Relaxed surfaces of RuAl (Pm-3m)

Miller indices refer to the conventional cell with roughly a = 3.0 Å. A slab's termination, or an adsorbate's site, needn't be the most stable one. Unless it was free, the lattice is the bulk crystal's, which may come from another functional.

A (110) slab with C added as an adsorbate (Al8CRu8), relaxed in RPBE with the first 8 atoms held:
17
Lattice="3.0212 4.2726 0 -3.0212 4.2726 0 0 0 20.8289" pbc="T T F"
Ru 0 0 5.98
Al -1.511 2.136 5.986
Al 1.511 2.136 5.986
Ru 0 4.273 5.98
Ru 0 2.136 8.114
Al -1.511 4.273 8.098
Al 1.511 4.273 8.098
Ru 0 6.409 8.114
Al -1.51 2.136 10.146
Al 1.509 2.135 10.228
Ru -0.001 4.272 10.265
Ru 3.02 4.271 10.265
Ru -0.008 2.133 12.429
Al -1.512 4.254 12.397
Al 1.508 4.287 12.397
Ru 0.004 6.406 12.431
C 1.508 2.137 13.506
